Relaxed structures from a DFT study of the aqueous cleavage of the Si-C bond of Si(CH2SiH3)2F-CH2SiH3 (a cluster model of SiC or SiCO) by HF; 3 further explicit waters

They can include metastable forms and fragments. Learned potentials proposed many of the starting structures.

The reactants' complex (3 C, 2 F, 22 H, 3 O and 4 Si atoms, singlet), relaxed in B3LYP-D4 in a continuum of water:
34
pbc="F F F"
F 1.554 1.315 0.214
Si 0.112 1.281 -0.607
C -0.724 2.892 -0.228
Si -1.179 3.236 1.557
C 0.56 1.103 -2.399
Si 1.626 -0.358 -2.887
C -0.807 -0.187 0.053
Si -2.513 -0.522 -0.641
F 0.723 -1.254 3.399
O -0.502 -3.307 1.966
O 2.386 -0.941 1.685
O 1.635 -3.074 0.229
H -1.651 2.934 -0.829
H -0.078 3.712 -0.591
H 0.023 3.195 2.429
H -2.145 2.223 2.057
H -1.804 4.577 1.693
H -0.383 1.046 -2.973
H 1.07 2.028 -2.724
H 1.858 -0.379 -4.354
H 0.972 -1.639 -2.507
H 2.946 -0.301 -2.208
H -0.906 -0.08 1.148
H -0.198 -1.09 -0.121
H -2.449 -0.752 -2.108
H -3.424 0.626 -0.393
H -3.102 -1.73 -0.005
H 1.331 -2.85 -0.664
H -0.215 -2.57 2.544
H -1.347 -3.015 1.591
H 1.441 -1.085 2.678
H 2.195 -0.122 1.189
H 0.809 -3.224 0.752
H 2.186 -1.689 1.055

The products' complex (3 C, 2 F, 22 H, 3 O and 4 Si atoms, singlet), relaxed in B3LYP-D4 in a continuum of water:
34
pbc="F F F"
F 1.033 2.494 -0.061
Si -0.459 2.036 -0.536
C -1.084 0.814 0.68
Si -1.325 1.373 2.46
C -0.387 1.55 -2.304
Si -1.994 1.075 -3.16
C 1.773 -1.69 -0.789
Si 0.37 -2.609 -1.613
F -1.309 3.411 -0.413
O -0.672 -2.634 2.02
O 2.778 0.827 1.595
O 1.361 -1.06 3.036
H -0.381 -0.037 0.674
H -2.05 0.427 0.309
H -1.772 0.235 3.299
H -0.062 1.915 3.02
H -2.358 2.438 2.524
H 0.311 0.698 -2.387
H 0.064 2.386 -2.869
H -2.65 -0.054 -2.455
H -1.715 0.667 -4.559
H -2.929 2.228 -3.177
H 1.681 -1.746 0.306
H 1.767 -0.628 -1.081
H -0.947 -2.032 -1.236
H 0.484 -2.533 -3.095
H 0.369 -4.046 -1.231
H 2.236 1.41 1.036
H 2.743 -2.123 -1.08
H -1.199 -2.112 1.398
H 3.333 0.338 0.967
H 1.137 -0.636 3.877
H 0.029 -2.016 2.334
H 1.827 -0.365 2.513

An intermediate (3 C, 2 F, 22 H, 3 O and 4 Si atoms, singlet), relaxed in B3LYP-D4 in a continuum of water:
34
pbc="F F F"
F -2.816 0.031 -0.74
Si -1.081 0.054 -0.564
C -0.839 -1.339 -1.815
Si -1.076 -3.057 -1.128
C -1.159 -0.36 1.277
Si -1.511 1.086 2.4
C -0.936 1.856 -1.106
Si -0.633 2.097 -2.929
F 0.888 0.084 -0.388
O 2.35 -1.819 0.626
O 3.261 -0.224 2.317
O 2.242 1.718 1.123
H -1.582 -1.218 -2.622
H 0.162 -1.294 -2.271
H -0.893 -4.097 -2.179
H -0.106 -3.36 -0.041
H -2.442 -3.236 -0.565
H -0.227 -0.834 1.623
H -1.978 -1.082 1.435
H -0.432 2.109 2.347
H -1.631 0.658 3.822
H -2.782 1.768 2.037
H -0.115 2.357 -0.568
H -1.871 2.384 -0.855
H 0.644 1.47 -3.364
H -0.557 3.542 -3.287
H -1.725 1.502 -3.747
H 1.665 1.19 0.506
H 1.731 -1.179 0.176
H 1.784 -2.524 0.978
H 2.925 -0.984 1.659
H 2.879 0.665 1.885
H 4.233 -0.192 2.278
H 1.629 2.228 1.678
